Relaxed surfaces of TbRuSi (P4/nmm)

Miller indices refer to the conventional cell with roughly a = 4.2 Å, c = 6.5 Å. A slab's termination, or an adsorbate's site, needn't be the most stable one. Unless it was free, the lattice is the bulk crystal's, which may come from another functional.

A (001) slab with N added as an adsorbate (NRu8Si8Tb8), relaxed in RPBE with the first 14 atoms held:
25
Lattice="4.2393 4.2393 0 -4.2393 4.2393 0 0 0 26.265" pbc="T T F"
Tb 1.06 1.06 6.524
Tb 1.06 5.299 6.524
Si -1.06 3.179 7.322
Si 3.179 3.179 7.322
Ru -1.06 1.06 8.553
Ru -3.179 3.179 8.553
Ru 1.06 3.179 8.553
Ru -1.06 5.299 8.553
Si 1.06 1.06 9.81
Si 1.06 5.299 9.81
Tb -1.06 3.179 10.714
Tb 3.179 3.179 10.714
Tb 1.06 1.06 13.051
Tb 1.06 5.299 13.051
Si -1.074 3.126 13.967
Si 3.165 3.233 13.967
Ru -1.118 5.299 15.072
Ru 1.036 3.183 15.193
Ru 1.036 7.415 15.193
Ru 3.133 5.299 15.272
Si 1.025 1.06 16.379
Si 1.041 5.299 16.389
Tb -0.891 3.403 17.387
Tb -0.891 7.195 17.387
N 0.222 5.299 17.967

A (001) slab with N added as an adsorbate (NRu8Si8Tb8), relaxed in RPBE with the first 14 atoms held:
25
Lattice="4.2393 4.2393 0 -4.2393 4.2393 0 0 0 26.265" pbc="T T F"
Tb 1.06 1.06 6.524
Tb 1.06 5.299 6.524
Si -1.06 3.179 7.322
Si 3.179 3.179 7.322
Ru -1.06 1.06 8.553
Ru -3.179 3.179 8.553
Ru 1.06 3.179 8.553
Ru -1.06 5.299 8.553
Si 1.06 1.06 9.81
Si 1.06 5.299 9.81
Tb -1.06 3.179 10.714
Tb 3.179 3.179 10.714
Tb 1.06 1.06 13.051
Tb 1.06 5.299 13.051
Si 3.145 3.145 13.955
Si -1.044 3.196 13.97
Ru 3.151 5.28 15.127
Ru 1.041 7.39 15.127
Ru 1.051 3.157 15.226
Ru -1.083 5.29 15.226
Si 1.06 1.06 16.388
Si 1.04 5.28 16.385
Tb -1.118 3.121 17.303
Tb 3.391 3.391 17.45
N 0.673 0.673 18.04
